Relaxed surfaces of Ti5C4Pd2 (R-3m)

Miller indices refer to the conventional cell with roughly a = 3.0 Å, c = 48.6 Å. A slab's termination, or an adsorbate's site, needn't be the most stable one. Unless it was free, the lattice is the bulk crystal's, which may come from another functional.

A (0001) slab (4 C, 2 Pd and 5 Ti atoms), relaxed in r2SCAN:
11
Lattice="3.0466 0 0 -1.5233 2.6385 0 0 0 28.5629" pbc="T T F"
Pd 0 0 7.397
Ti 1.523 0.879 9.392
C 0 1.759 10.479
Ti 0 0 11.846
C 1.523 0.879 13.023
Ti 0 1.759 14.281
C 0 0 15.54
Ti 1.523 0.879 16.717
C 0 1.759 18.084
Ti 0 0 19.171
Pd 1.523 0.879 21.166
